Relaxed structures from a DFT study of the gas-phase ligand exchange WO2Cl2 + SiH3N(CH3)2 → WO2(N(CH3)2)Cl + SiH3Cl

They can include metastable forms and fragments. Learned potentials proposed many of the starting structures.

A free molecule (2 C, 1 Cl, 6 H, 1 N, 2 O and 1 W atoms, singlet), relaxed in ωB97X-D3(BJ):
13
pbc="F F F"
W 0.207 0.75 1.589
C 0.953 -0.99 -0.697
H 1.38 -0.572 -1.625
H 0.469 -1.952 -0.933
H 1.772 -1.174 0.012
N -0.02 -0.064 -0.126
C -1.114 0.282 -1.028
H -0.716 0.718 -1.961
H -1.697 -0.619 -1.28
H -1.784 1.014 -0.558
Cl -0.834 -0.528 3.172
O -0.495 2.3 1.526
O 1.879 0.836 1.907

The reactants' complex (2 C, 2 Cl, 9 H, 1 N, 2 O, 1 Si and 1 W atoms, singlet), relaxed in ωB97X-D3(BJ):
18
pbc="F F F"
W 0.213 1.173 1.601
Cl -1.743 -0.034 2.117
Cl 0.015 2.248 3.617
O 1.758 0.482 1.738
O 0.268 2.496 0.534
C 1.237 0.098 -1.076
H 1.14 -0.394 -2.056
H 2.084 -0.334 -0.529
H 1.42 1.172 -1.217
N -0.016 -0.084 -0.287
C -1.164 0.384 -1.106
H -2.091 0.308 -0.526
H -1.256 -0.226 -2.02
H -0.997 1.434 -1.387
Si -0.201 -1.84 0.111
H 0.446 -2.552 -1.022
H -1.629 -2.202 0.142
H 0.516 -2.128 1.366
